Relaxed structures from a DFT study of an adlayer of SiH3 on Ni/Si-terminated NiSi(010) (axes b < a < c)

They can include metastable forms and reference structures, such as a clean host or a free molecule. Learned potentials proposed many of the starting structures, and made any amorphous part.

A slab (H24Ni40Si48), relaxed in rev-vdW-DF2 with the first 32 atoms held:
112
Lattice="11.2008 0 0 -5.6004 10.3126 0 0 0 22.5" pbc="T T F"
Ni 1.742 0.04 6
Ni 7.342 0.04 6
Si -0.473 0.931 6
Si 5.128 0.931 6
Ni 1.058 2.618 6
Ni 6.659 2.618 6
Si 3.273 3.509 6
Si 8.873 3.509 6
Ni 1.742 5.196 6
Ni 7.343 5.196 6
Si -0.473 6.087 6
Si 5.128 6.087 6
Ni 1.058 7.774 6
Ni 6.659 7.774 6
Si -2.328 8.666 6
Si 3.273 8.666 6
Si 2.328 1.647 7.682
Si 7.928 1.647 7.682
Ni -1.058 2.538 7.682
Ni 4.542 2.538 7.682
Si 0.473 4.225 7.682
Si 6.073 4.225 7.682
Ni -1.742 5.117 7.682
Ni 3.858 5.117 7.682
Si -3.273 6.803 7.682
Si 2.328 6.803 7.682
Ni -1.058 7.695 7.682
Ni 4.542 7.695 7.682
Si 0.473 9.382 7.682
Si 6.073 9.382 7.682
Ni -1.742 10.273 7.682
Ni 3.858 10.273 7.682
Ni 7.337 0.053 9.348
Si -0.415 0.953 9.291
Ni 1.086 2.65 9.346
Ni 6.648 2.651 9.347
Si 8.869 3.523 9.326
Ni 1.754 5.176 9.342
Si -0.447 6.079 9.331
Ni 6.631 7.775 9.329
Si 3.267 8.637 9.329
Si -2.357 8.68 9.331
Ni 1.755 0.07 9.425
Si 5.114 0.971 9.353
Si 3.312 3.509 9.402
Ni 7.331 5.205 9.379
Si 5.115 6.057 9.369
Ni 1.063 7.784 9.448
Si 8.01 1.709 10.947
Ni 3.889 10.267 10.891
Ni -1.022 2.522 10.987
Ni -1.743 5.126 10.995
Si 2.376 6.677 11
Si -3.265 6.829 11.006
Ni 4.547 7.628 11.041
Ni -1.081 7.721 10.979
Si 6.039 9.349 11.041
Si 0.394 9.484 11.006
Ni 3.849 0.001 11.056
Si 2.3 1.716 11.101
Si 0.499 4.22 11.095
Si 6.088 4.2 11.104
Ni 3.902 5.071 11.147
Ni 4.549 2.522 11.151
Ni 1.053 7.817 12.418
Si 3.14 8.646 12.449
Ni 7.405 0.115 12.506
Ni 1.754 0.063 12.603
Si -0.357 0.902 12.583
Si -0.464 6.17 12.575
Ni 6.633 7.796 12.597
Ni 6.879 2.609 12.697
Si 3.193 3.505 12.743
Si 9.026 3.62 12.691
Ni 7.35 5.197 12.733
Si -2.36 8.674 12.694
Si 5.217 0.926 12.751
Ni 1.025 2.68 12.783
Ni 1.696 5.26 12.751
Si 5.116 6.129 12.857
H 7.833 1.217 13.586
H 4.018 8.838 13.83
H -1.188 6.106 13.925
Si 9.167 0.154 14.021
Si -3.057 6.861 14.099
H 6.444 2.473 14.235
H 6.661 7.759 14.222
H 0.775 2.932 14.374
H 1.984 5.495 14.412
Si 1.379 6.979 14.491
Si -0.752 3.359 14.579
Si 6.68 4.047 14.563
Si 1.562 0.045 14.912
Si 5.119 0.329 15.044
H 5.267 4.09 15.073
Si 4.775 6.445 15.246
H -0.835 9.205 15.248
H 2.442 7.692 15.263
H 9.959 2.237 15.45
H 0.243 6.801 15.448
H -5.436 10.04 15.37
H -0.58 4.537 15.487
H 3.383 10.296 15.497
H 6.5 0.527 15.585
H 1.888 1.352 15.57
H -2.826 6.849 15.581
H 4.53 7.877 15.604
H -3.198 9.336 15.621
H 4.202 1.199 15.839
H 7.585 3.918 15.753
H 3.772 5.585 15.946
H 6.112 6.141 15.859

A slab (H24Ni40Si48), relaxed in rev-vdW-DF2 with the first 32 atoms held:
112
Lattice="11.2008 0 0 -5.6004 10.3126 0 0 0 22.5" pbc="T T F"
Ni 1.742 0.04 6
Ni 7.342 0.04 6
Si -0.473 0.931 6
Si 5.128 0.931 6
Ni 1.058 2.618 6
Ni 6.659 2.618 6
Si 3.273 3.509 6
Si 8.873 3.509 6
Ni 1.742 5.196 6
Ni 7.343 5.196 6
Si -0.473 6.087 6
Si 5.128 6.087 6
Ni 1.058 7.774 6
Ni 6.659 7.774 6
Si -2.328 8.666 6
Si 3.273 8.666 6
Si 2.328 1.647 7.682
Si 7.928 1.647 7.682
Ni -1.058 2.538 7.682
Ni 4.542 2.538 7.682
Si 0.473 4.225 7.682
Si 6.073 4.225 7.682
Ni -1.742 5.117 7.682
Ni 3.858 5.117 7.682
Si -3.273 6.803 7.682
Si 2.328 6.803 7.682
Ni -1.058 7.695 7.682
Ni 4.542 7.695 7.682
Si 0.473 9.382 7.682
Si 6.073 9.382 7.682
Ni -1.742 10.273 7.682
Ni 3.858 10.273 7.682
Si 5.145 0.923 9.335
Si -0.466 0.958 9.347
Si 3.271 3.512 9.338
Si 8.871 3.519 9.347
Ni 1.751 5.184 9.345
Ni 1.058 7.759 9.346
Si 3.256 8.649 9.329
Si -2.368 8.678 9.318
Ni 7.339 0.049 9.361
Ni 1.732 0.07 9.377
Ni 1.066 2.639 9.385
Ni 6.666 2.642 9.364
Ni 7.337 5.224 9.369
Si -0.463 6.051 9.352
Si 5.132 6.096 9.35
Ni 6.648 7.809 9.386
Ni -1.06 7.674 10.94
Si 7.966 1.709 11.046
Ni 4.567 2.54 10.975
Si 6.061 4.279 11.05
Ni -1.778 5.097 11.038
Ni 4.533 7.686 11.032
Si 0.477 9.326 11.017
Ni -1.766 10.254 11.037
Ni 3.826 10.27 10.975
Si 2.343 1.637 11.09
Ni -1.059 2.563 11.09
Si 0.534 4.181 11.104
Ni 3.879 5.108 11.072
Si 2.253 6.705 11.051
Si -3.263 6.835 11.084
Si 6.04 9.43 11.085
Si 5.249 0.898 12.48
Si -0.419 5.997 12.545
Si 3.106 8.605 12.492
Ni 7.361 0.096 12.625
Si -0.473 0.981 12.641
Ni 6.654 2.699 12.629
Si 3.273 3.513 12.655
Ni 7.244 5.288 12.712
Ni 0.994 7.77 12.672
Ni 6.688 7.858 12.668
Si -2.3 8.708 12.672
Ni 1.15 2.612 12.776
Si 8.834 3.569 12.761
Ni 1.75 5.207 12.82
Si 4.979 6.228 12.818
Ni 1.677 0.086 12.854
H 4.517 1.094 13.959
H 3.923 8.874 13.96
H 5.936 7.888 14.052
Si 9.16 0.15 14.183
H 7.51 0.467 14.151
Si 4.891 2.726 14.2
H 6.56 2.727 14.192
H 0.928 2.977 14.33
H 7.832 5.615 14.34
H 0.752 8.104 14.267
H 1.642 5.407 14.393
Si 3.2 6 14.515
Si -0.826 8.273 14.491
Si 1.599 1.477 14.727
Si -4.335 9.114 14.674
Si 6.312 5.567 14.786
Si -1.755 3.549 15.065
H -1.175 7.041 15.268
H 2.958 7.232 15.342
H 2.85 1.828 15.466
H -0.798 4.632 15.458
H 3.677 4.989 15.525
H -3.272 8.512 15.547
H -0.753 9.421 15.465
H -1.2 2.256 15.558
H 6.039 4.322 15.564
H 5.727 9.339 15.624
H 9.18 0.02 15.68
H 4.819 2.546 15.689
H 0.613 1.268 15.83
H 6.157 6.665 15.786
H 8.19 3.731 15.861

A slab (H27Ni40Si49), relaxed in rev-vdW-DF2 with the first 32 atoms held:
116
Lattice="11.2008 0 0 -5.6004 10.3126 0 0 0 22.5" pbc="T T F"
Ni 1.742 0.04 6
Ni 7.342 0.04 6
Si -0.473 0.931 6
Si 5.128 0.931 6
Ni 1.058 2.618 6
Ni 6.659 2.618 6
Si 3.273 3.509 6
Si 8.873 3.509 6
Ni 1.742 5.196 6
Ni 7.343 5.196 6
Si -0.473 6.087 6
Si 5.128 6.087 6
Ni 1.058 7.774 6
Ni 6.659 7.774 6
Si -2.328 8.666 6
Si 3.273 8.666 6
Si 2.328 1.647 7.682
Si 7.928 1.647 7.682
Ni -1.058 2.538 7.682
Ni 4.542 2.538 7.682
Si 0.473 4.225 7.682
Si 6.073 4.225 7.682
Ni -1.742 5.117 7.682
Ni 3.858 5.117 7.682
Si -3.273 6.803 7.682
Si 2.328 6.803 7.682
Ni -1.058 7.695 7.682
Ni 4.542 7.695 7.682
Si 0.473 9.382 7.682
Si 6.073 9.382 7.682
Ni -1.742 10.273 7.682
Ni 3.858 10.273 7.682
Ni 1.78 0.019 9.346
Si -0.427 0.942 9.319
Si 5.141 0.881 9.325
Si 3.209 3.531 9.285
Si 8.875 3.572 9.34
Si 5.161 6.118 9.309
Ni 1.038 7.748 9.343
Si 3.246 8.641 9.316
Ni 7.321 0.031 9.429
Ni 6.667 2.635 9.35
Ni 1.051 2.657 9.375
Ni 1.699 5.229 9.378
Ni 7.363 5.251 9.361
Si -0.552 6.111 9.424
Ni 6.691 7.791 9.383
Si -2.287 8.616 9.409
Ni 4.55 2.519 10.859
Ni 3.86 5.127 10.939
Ni 3.85 10.256 10.909
Si 2.371 1.609 11.004
Si 8.012 1.727 10.994
Ni -1.031 2.594 10.98
Si 6.031 4.294 10.959
Ni 4.552 7.691 11.003
Si 0.42 9.226 11.019
Si 6.07 9.366 11.008
Si 0.438 4.312 11.11
Si 2.351 6.866 11.061
Ni -1.759 10.199 11.078
Ni -1.767 5.141 11.197
Si -3.34 6.832 11.189
Ni -1.14 7.638 11.279
Ni 7.375 0.038 12.412
Si -0.474 0.939 12.476
Si 5.302 0.912 12.451
Ni 6.634 2.7 12.514
Si 3.228 3.493 12.489
Ni 1.088 2.619 12.566
Ni 1.845 5.252 12.627
Ni 1.657 0.094 12.671
Si 8.824 3.472 12.712
Ni 7.164 5.206 12.738
Si 4.927 6.162 12.712
Ni 1.204 7.849 12.746
Si 3.42 8.812 12.722
Si -0.339 6.082 12.87
Ni 6.551 7.821 12.932
Si -2.345 8.778 12.937
H 6.273 3.85 13.577
H -4.409 9.249 13.709
H 4.416 1.134 13.818
Si 4.87 2.763 13.991
H 0.798 2.868 14.18
H 1.943 4.989 14.168
H 7.923 5.248 14.184
H 0.686 8.131 14.326
Si 1.619 1.504 14.542
Si 3.302 5.841 14.487
Si 4.971 8.61 14.506
Si 1.459 9.521 14.495
Si 6.978 6.456 14.72
H 8.764 1.074 14.794
Si 8.915 2.558 14.915
Si -0.426 5.584 15.222
H 6.08 0.012 15.288
H 2.788 2.107 15.267
Si -2.078 9.161 15.303
H 5.254 9.868 15.255
H 3.863 4.788 15.405
H 2.688 6.85 15.39
H 5.042 2.638 15.474
H 0.393 4.365 15.473
H 2.531 9.165 15.482
H 4.074 0.208 15.565
H 0.702 1.069 15.638
H 7.712 3.08 15.641
H 5.97 5.771 15.583
H 4.604 7.679 15.623
H -3.217 6.991 15.676
H -1.091 2.797 15.769
H -1.742 5.367 15.893
H 0.276 6.697 15.921
H -3.463 9.193 15.862
H -1.258 8.218 16.12

A slab (H27Ni40Si49), relaxed in rev-vdW-DF2 with the first 32 atoms held:
116
Lattice="11.2008 0 0 -5.6004 10.3126 0 0 0 22.5" pbc="T T F"
Ni 1.742 0.04 6
Ni 7.342 0.04 6
Si -0.473 0.931 6
Si 5.128 0.931 6
Ni 1.058 2.618 6
Ni 6.659 2.618 6
Si 3.273 3.509 6
Si 8.873 3.509 6
Ni 1.742 5.196 6
Ni 7.343 5.196 6
Si -0.473 6.087 6
Si 5.128 6.087 6
Ni 1.058 7.774 6
Ni 6.659 7.774 6
Si -2.328 8.666 6
Si 3.273 8.666 6
Si 2.328 1.647 7.682
Si 7.928 1.647 7.682
Ni -1.058 2.538 7.682
Ni 4.542 2.538 7.682
Si 0.473 4.225 7.682
Si 6.073 4.225 7.682
Ni -1.742 5.117 7.682
Ni 3.858 5.117 7.682
Si -3.273 6.803 7.682
Si 2.328 6.803 7.682
Ni -1.058 7.695 7.682
Ni 4.542 7.695 7.682
Si 0.473 9.382 7.682
Si 6.073 9.382 7.682
Ni -1.742 10.273 7.682
Ni 3.858 10.273 7.682
Si 5.13 0.903 9.34
Si -0.437 0.964 9.315
Si 3.218 3.516 9.302
Ni 7.375 5.212 9.345
Si 5.172 6.092 9.295
Ni 1.026 7.747 9.333
Si 3.238 8.654 9.306
Ni 1.776 0.041 9.38
Ni 7.334 0.051 9.373
Ni 6.665 2.633 9.352
Ni 1.043 2.668 9.385
Si 8.913 3.552 9.369
Ni 1.695 5.21 9.371
Si -0.556 6.101 9.438
Ni 6.695 7.784 9.411
Si -2.283 8.641 9.41
Ni 4.522 2.506 10.908
Ni 3.853 5.119 10.93
Ni 4.556 7.688 10.942
Si 0.409 9.289 10.947
Ni 3.874 10.282 10.921
Si 2.36 1.655 11.031
Si 7.997 1.745 11.003
Si 6.021 4.25 10.956
Si 2.345 6.826 11.005
Si 6.055 9.409 11.019
Ni -1.04 2.591 11.08
Si -3.259 6.742 11.088
Ni -1.757 10.234 11.103
Si 0.475 4.31 11.152
Ni -1.737 5.094 11.236
Ni -1.137 7.662 11.282
Ni 7.412 0.062 12.371
Si -0.426 0.923 12.506
Si 3.197 3.557 12.528
Ni 1.691 0.141 12.65
Ni 6.562 2.62 12.554
Si 4.991 6.182 12.642
Ni 6.62 7.791 12.557
Ni 1.171 7.853 12.643
Si 3.344 8.699 12.582
Si 5.186 0.787 12.672
Ni 1.086 2.643 12.655
Ni 7.155 5.151 12.707
Ni 1.842 5.321 12.693
Si 8.776 3.443 12.788
Si -0.367 6.112 12.886
Si -2.436 8.772 12.934
H 6.29 3.84 13.553
H 7.776 0.161 13.906
H 4.095 1.357 13.888
Si 4.815 2.795 14.022
H 10.18 0.566 14.11
H 7.734 5.28 14.218
H 0.756 8.01 14.2
Si 0.675 9.627 14.176
H 0.731 2.825 14.265
H 2.049 5.452 14.298
Si 3.555 5.95 14.51
Si 7.018 6.694 14.496
Si 1.587 1.47 14.594
Si 4.251 9.362 14.641
Si 8.741 2.804 15.113
Si -0.385 5.672 15.246
H 5.552 8.912 15.21
H 7.804 1.657 15.293
H 3.342 7.213 15.323
Si -2.095 9.202 15.291
H -3.045 7.111 15.355
H 2.635 2.096 15.462
H 4.991 2.768 15.511
H 0.157 4.3 15.469
H 3.984 4.933 15.522
H 5.948 6.359 15.497
H 4.058 0.249 15.586
H 0.614 0.874 15.57
H 0.9 9.891 15.634
H -1.173 2.422 15.762
H 0.605 6.617 15.85
H 3.312 9.673 15.766
H 8.131 3.933 15.876
H -3.442 9.202 15.947
H -1.647 5.773 16.029
H -1.22 8.26 16.065

A slab (H27Ni40Si49), relaxed in rev-vdW-DF2 with the first 32 atoms held:
116
Lattice="11.2008 0 0 -5.6004 10.3126 0 0 0 22.5" pbc="T T F"
Ni 1.742 0.04 6
Ni 7.342 0.04 6
Si -0.473 0.931 6
Si 5.128 0.931 6
Ni 1.058 2.618 6
Ni 6.659 2.618 6
Si 3.273 3.509 6
Si 8.873 3.509 6
Ni 1.742 5.196 6
Ni 7.343 5.196 6
Si -0.473 6.087 6
Si 5.128 6.087 6
Ni 1.058 7.774 6
Ni 6.659 7.774 6
Si -2.328 8.666 6
Si 3.273 8.666 6
Si 2.328 1.647 7.682
Si 7.928 1.647 7.682
Ni -1.058 2.538 7.682
Ni 4.542 2.538 7.682
Si 0.473 4.225 7.682
Si 6.073 4.225 7.682
Ni -1.742 5.117 7.682
Ni 3.858 5.117 7.682
Si -3.273 6.803 7.682
Si 2.328 6.803 7.682
Ni -1.058 7.695 7.682
Ni 4.542 7.695 7.682
Si 0.473 9.382 7.682
Si 6.073 9.382 7.682
Ni -1.742 10.273 7.682
Ni 3.858 10.273 7.682
Si 5.133 0.923 9.325
Si -0.432 0.956 9.319
Ni 6.669 2.647 9.345
Si 3.24 3.531 9.316
Si 5.153 6.09 9.316
Ni 1.031 7.74 9.334
Si 3.235 8.637 9.312
Ni 1.768 0.041 9.372
Ni 7.318 0.037 9.422
Ni 1.062 2.668 9.361
Si 8.891 3.558 9.35
Ni 1.715 5.218 9.423
Ni 7.36 5.226 9.358
Si -0.533 6.087 9.41
Ni 6.676 7.775 9.361
Si -2.316 8.616 9.379
Ni 4.547 2.554 10.937
Ni 3.842 10.258 10.91
Si 2.394 1.684 11.019
Si 8.006 1.725 10.992
Ni -1.022 2.578 11.001
Si 6.062 4.276 11.02
Ni 3.872 5.121 10.997
Ni 4.527 7.67 10.977
Si 0.395 9.235 10.977
Si 6.043 9.36 10.984
Ni -1.771 10.206 11.013
Si 0.456 4.285 11.144
Si -3.301 6.809 11.139
Si 2.34 6.851 11.069
Ni -1.723 5.109 11.165
Ni -1.125 7.629 11.209
Ni 7.34 0.025 12.382
Si 5.243 0.887 12.404
Ni 1.699 0.131 12.546
Si -0.445 0.913 12.482
Ni 6.619 2.639 12.534
Ni 1.107 2.629 12.62
Si 5.166 6.074 12.612
Ni 6.594 7.878 12.639
Si 3.257 3.605 12.679
Ni 7.343 5.188 12.656
Ni 1.816 5.293 12.677
Ni 1.165 7.853 12.72
Si 3.369 8.775 12.657
Si 8.818 3.409 12.751
Si -2.423 8.737 12.845
Si -0.359 6.12 12.855
H 4.464 1.087 13.832
H 6.506 2.604 14.097
Si 4.86 2.7 14.185
H 7.656 5.144 14.248
H 6.171 8.337 14.232
H 0.752 2.734 14.258
H 0.631 8.068 14.284
Si 1.625 1.385 14.503
Si 1.353 9.492 14.452
Si 6.114 5.48 14.64
Si 4.679 8.66 14.592
H 8.29 1.081 14.832
Si 8.949 2.427 14.933
Si 2.36 5.313 14.947
Si -0.967 5.74 15.116
Si -2.157 8.916 15.214
H 0.319 10.257 15.22
H 2.773 1.977 15.252
H -0.87 4.274 15.344
H 5.763 4.204 15.357
H 3.731 4.879 15.394
H 4.772 9.903 15.413
H -2.326 6.174 15.546
H 4.286 7.542 15.491
H 2.404 9.155 15.468
H 3.579 0.047 15.579
H 0.792 0.744 15.564
H 4.804 2.365 15.647
H 2.235 6.66 15.584
H -0.973 2.206 15.666
H 1.474 4.383 15.718
H 6.319 6.478 15.722
H 8.046 3.255 15.802
H -3.442 8.434 15.809
H -1.033 8.252 15.93
H 0.02 6.381 16.026

A slab (H27Ni40Si49), relaxed in rev-vdW-DF2 with the first 32 atoms held:
116
Lattice="11.2008 0 0 -5.6004 10.3126 0 0 0 22.5" pbc="T T F"
Ni 1.742 0.04 6
Ni 7.342 0.04 6
Si -0.473 0.931 6
Si 5.128 0.931 6
Ni 1.058 2.618 6
Ni 6.659 2.618 6
Si 3.273 3.509 6
Si 8.873 3.509 6
Ni 1.742 5.196 6
Ni 7.343 5.196 6
Si -0.473 6.087 6
Si 5.128 6.087 6
Ni 1.058 7.774 6
Ni 6.659 7.774 6
Si -2.328 8.666 6
Si 3.273 8.666 6
Si 2.328 1.647 7.682
Si 7.928 1.647 7.682
Ni -1.058 2.538 7.682
Ni 4.542 2.538 7.682
Si 0.473 4.225 7.682
Si 6.073 4.225 7.682
Ni -1.742 5.117 7.682
Ni 3.858 5.117 7.682
Si -3.273 6.803 7.682
Si 2.328 6.803 7.682
Ni -1.058 7.695 7.682
Ni 4.542 7.695 7.682
Si 0.473 9.382 7.682
Si 6.073 9.382 7.682
Ni -1.742 10.273 7.682
Ni 3.858 10.273 7.682
Si 5.127 0.95 9.329
Si -0.434 0.965 9.322
Si 3.266 3.541 9.343
Si 5.133 6.075 9.336
Ni 1.031 7.737 9.34
Si 3.235 8.632 9.317
Ni 1.763 0.042 9.377
Ni 7.321 0.048 9.419
Ni 1.07 2.674 9.363
Ni 6.671 2.653 9.353
Si 8.898 3.556 9.358
Ni 1.727 5.216 9.395
Ni 7.36 5.22 9.357
Si -0.523 6.079 9.405
Ni 6.662 7.766 9.353
Si -2.327 8.62 9.375
Ni 3.841 10.259 10.908
Si 2.375 1.689 11.011
Si 8.012 1.739 11.005
Ni -1.006 2.581 11.017
Ni 4.547 2.565 11.005
Si 6.092 4.279 11.044
Ni 4.517 7.654 10.988
Si 0.398 9.248 10.954
Si 6.022 9.347 10.971
Ni -1.763 10.232 11.012
Ni 3.871 5.106 11.062
Si -3.308 6.8 11.119
Si 2.325 6.813 11.081
Si 0.485 4.3 11.155
Ni -1.723 5.107 11.151
Ni -1.134 7.647 11.182
Ni 7.35 0.03 12.38
Si 5.274 0.859 12.407
Ni 1.704 0.108 12.504
Si -0.448 0.898 12.501
Ni 1.115 2.626 12.644
Ni 6.635 2.644 12.592
Si 5.205 6.061 12.64
Ni 6.601 7.873 12.625
Si 3.351 8.771 12.648
Ni 7.382 5.191 12.683
Ni 1.124 7.864 12.69
Si 8.85 3.406 12.766
Si 3.252 3.588 12.756
Ni 1.748 5.298 12.776
Si -0.444 6.14 12.822
Si -2.424 8.73 12.834
H 4.51 1.004 13.862
Si 4.9 2.61 14.181
H 6.563 2.574 14.158
H 6.117 8.361 14.226
H 0.781 2.644 14.295
H 7.76 5.239 14.28
H 1.967 6.088 14.254
H 0.601 8.086 14.257
Si 1.361 9.487 14.446
Si 1.626 1.269 14.476
Si 4.627 8.649 14.602
Si 6.206 5.493 14.67
Si 2.717 4.799 14.835
H 8.278 1.111 14.906
Si 8.997 2.428 14.954
Si -0.75 5.645 15.129
H 2.81 1.795 15.221
H -0.465 4.186 15.242
Si -2.139 8.792 15.2
H 0.339 10.246 15.238
H 5.852 4.241 15.419
H 0.799 0.629 15.543
H 4.215 7.502 15.46
H 2.384 9.091 15.471
H 4.686 9.861 15.472
H 3.826 5.429 15.605
H -2.014 10.212 15.648
H -0.917 2.169 15.661
H 4.809 2.369 15.66
H 6.349 6.543 15.713
H 8.167 3.317 15.836
H 1.881 4.028 15.797
H -2.063 5.888 15.794
H -3.403 8.258 15.794
H 0.329 6.327 15.91
H -0.997 8.097 15.858

A slab (H30Ni40Si50), relaxed in rev-vdW-DF2 with the first 32 atoms held:
120
Lattice="11.2008 0 0 -5.6004 10.3126 0 0 0 22.5" pbc="T T F"
Ni 1.742 0.04 6
Ni 7.342 0.04 6
Si -0.473 0.931 6
Si 5.128 0.931 6
Ni 1.058 2.618 6
Ni 6.659 2.618 6
Si 3.273 3.509 6
Si 8.873 3.509 6
Ni 1.742 5.196 6
Ni 7.343 5.196 6
Si -0.473 6.087 6
Si 5.128 6.087 6
Ni 1.058 7.774 6
Ni 6.659 7.774 6
Si -2.328 8.666 6
Si 3.273 8.666 6
Si 2.328 1.647 7.682
Si 7.928 1.647 7.682
Ni -1.058 2.538 7.682
Ni 4.542 2.538 7.682
Si 0.473 4.225 7.682
Si 6.073 4.225 7.682
Ni -1.742 5.117 7.682
Ni 3.858 5.117 7.682
Si -3.273 6.803 7.682
Si 2.328 6.803 7.682
Ni -1.058 7.695 7.682
Ni 4.542 7.695 7.682
Si 0.473 9.382 7.682
Si 6.073 9.382 7.682
Ni -1.742 10.273 7.682
Ni 3.858 10.273 7.682
Si 5.137 0.909 9.338
Si -0.447 0.95 9.311
Si 3.245 3.517 9.309
Si 8.864 3.559 9.342
Si 5.144 6.084 9.325
Ni 1.037 7.765 9.348
Si 3.242 8.652 9.321
Ni 1.757 0.045 9.407
Ni 7.326 0.053 9.422
Ni 6.678 2.635 9.37
Ni 1.066 2.652 9.37
Ni 1.723 5.22 9.361
Ni 7.349 5.236 9.393
Si -0.535 6.132 9.393
Ni 6.67 7.764 9.354
Si -2.307 8.652 9.385
Si 6.013 9.31 10.947
Ni 3.834 10.281 10.948
Ni 4.588 2.514 10.955
Ni -1.036 2.583 10.98
Si 6.054 4.239 11.022
Si 0.425 4.296 11.017
Ni 3.844 5.09 10.985
Si 2.339 6.826 11.047
Ni 4.531 7.657 10.993
Si 0.451 9.275 11.029
Si 2.36 1.683 11.055
Si 7.965 1.747 11.095
Ni -1.761 5.179 11.147
Ni -1.752 10.251 11.094
Si -3.34 6.869 11.168
Ni -1.127 7.699 11.208
Ni 1.639 0.043 12.474
Ni 7.375 0.035 12.504
Si -0.452 0.935 12.476
Si 5.307 0.904 12.516
Si 3.218 3.484 12.56
Si 8.838 3.595 12.692
Ni 1.73 5.205 12.66
Ni 7.175 5.234 12.745
Si 4.928 6.166 12.712
Ni 1.214 7.818 12.728
Si 3.426 8.775 12.718
Ni 1.047 2.627 12.812
Si -0.437 6.194 12.813
Ni 6.718 2.676 12.932
Ni 6.559 7.833 12.931
Si -2.34 8.764 12.882
H 0.759 4.109 13.319
H 6.189 4.126 13.489
H -4.484 9.301 13.616
H 9.921 1.124 13.825
H 4.48 1.092 13.918
Si 4.783 2.757 14.102
Si -0.768 2.788 14.198
H 1.895 5.282 14.236
H 7.925 5.354 14.21
H 0.765 7.942 14.312
Si 3.348 5.883 14.521
Si 4.998 8.649 14.511
Si 1.521 9.347 14.529
Si 6.895 6.486 14.742
H 2.995 1.171 14.877
Si 1.713 1.915 14.914
Si 7.382 2.191 15.142
Si -0.617 5.701 15.149
H -0.09 4.268 15.213
H 5.287 9.946 15.193
H 8.463 1.175 15.338
Si -2.04 9.056 15.261
H 3.849 4.8 15.424
H 0.491 9.994 15.379
H 5.864 5.723 15.508
H 2.826 6.918 15.454
H 2.625 9.027 15.492
H -0.951 2.392 15.626
H 4.614 2.831 15.583
H 1.986 3.152 15.728
H 7.862 3.483 15.748
H 4.724 7.774 15.698
H -1.294 10.27 15.691
H 0.849 1.047 15.767
H -3.437 7.041 15.813
H -3.411 9.217 15.826
H 0.449 6.412 15.92
H -1.847 5.569 15.974
H -1.346 7.928 15.958
H 6.332 1.702 16.092

A slab (H30Ni40Si50), relaxed in rev-vdW-DF2 with the first 32 atoms held:
120
Lattice="11.2008 0 0 -5.6004 10.3126 0 0 0 22.5" pbc="T T F"
Ni 1.742 0.04 6
Ni 7.342 0.04 6
Si -0.473 0.931 6
Si 5.128 0.931 6
Ni 1.058 2.618 6
Ni 6.659 2.618 6
Si 3.273 3.509 6
Si 8.873 3.509 6
Ni 1.742 5.196 6
Ni 7.343 5.196 6
Si -0.473 6.087 6
Si 5.128 6.087 6
Ni 1.058 7.774 6
Ni 6.659 7.774 6
Si -2.328 8.666 6
Si 3.273 8.666 6
Si 2.328 1.647 7.682
Si 7.928 1.647 7.682
Ni -1.058 2.538 7.682
Ni 4.542 2.538 7.682
Si 0.473 4.225 7.682
Si 6.073 4.225 7.682
Ni -1.742 5.117 7.682
Ni 3.858 5.117 7.682
Si -3.273 6.803 7.682
Si 2.328 6.803 7.682
Ni -1.058 7.695 7.682
Ni 4.542 7.695 7.682
Si 0.473 9.382 7.682
Si 6.073 9.382 7.682
Ni -1.742 10.273 7.682
Ni 3.858 10.273 7.682
Si -0.449 0.934 9.319
Si 5.139 0.928 9.328
Si 3.235 3.523 9.312
Si 8.867 3.521 9.335
Si -0.473 6.092 9.332
Si 5.17 6.095 9.31
Si 3.233 8.639 9.326
Si -2.355 8.671 9.328
Ni 7.323 0.039 9.384
Ni 1.73 0.069 9.374
Ni 1.06 2.646 9.381
Ni 6.683 2.629 9.367
Ni 1.724 5.215 9.427
Ni 7.368 5.222 9.355
Ni 1.05 7.774 9.387
Ni 6.669 7.788 9.365
Ni 4.529 2.554 10.944
Ni 3.894 5.105 10.949
Ni -1.032 2.556 10.985
Si 6.076 4.262 11.02
Ni -1.753 5.125 11.031
Ni -1.106 7.695 11.014
Ni 4.509 7.693 11.008
Si 6.092 9.33 11.04
Ni 3.831 10.237 10.963
Ni -1.795 10.285 10.989
Si 7.96 1.639 11.061
Si 2.356 1.735 11.108
Si 0.513 4.246 11.14
Si 2.331 6.726 11.142
Si -3.299 6.794 11.131
Si 0.484 9.295 11.077
Si 5.225 0.881 12.443
Si -0.437 0.86 12.477
Si 5.141 6.121 12.541
Si -0.39 6.177 12.532
Ni 6.589 2.662 12.592
Si 8.696 3.541 12.573
Ni 1.699 0.133 12.662
Ni 7.32 0.063 12.675
Si 3.102 3.792 12.706
Ni 1.186 7.785 12.707
Ni 6.663 7.826 12.728
Si -2.345 8.757 12.689
Ni 0.985 2.643 12.834
Si 3.338 8.816 12.788
Ni 7.206 5.225 12.903
Ni 1.305 5.126 13.515
H 4.329 1.157 13.736
H 9.779 1.067 13.792
H 0.435 3.837 13.919
H 4.166 6.27 13.856
H -1.431 6.615 13.909
Si -1.008 2.654 14.057
H 6.485 2.664 14.137
Si 4.784 2.786 14.093
H 2.33 0.099 14.252
H 6.572 8.031 14.3
H 0.193 8.082 14.425
Si -2.56 5.753 14.539
Si 5.079 8.684 14.462
Si 1.699 1.502 14.673
Si -1.09 8.866 14.722
H 4.975 4.308 14.904
Si 2.807 6.037 14.863
Si 7.662 0.121 15.003
Si 6.337 5.002 15.043
H -1.769 4.656 15.176
H 5.477 9.927 15.159
H -0.68 10.22 15.193
H 2.778 2.187 15.44
H 2.574 7.4 15.408
H 9.072 0.245 15.521
H 4.766 2.292 15.51
H -1.112 2.529 15.54
H 4.652 7.811 15.596
H 0.712 1.139 15.73
H 6.997 1.295 15.667
H -3 6.575 15.723
Si 0.601 5.295 15.782
H 5.872 6.184 15.818
H 1.566 9.246 15.773
H 3.635 5.301 15.868
H -1.797 8.281 15.903
H 7.035 4.071 16
H -0.427 6.337 16.052
H 0.232 3.978 16.379
H 1.702 5.732 16.737
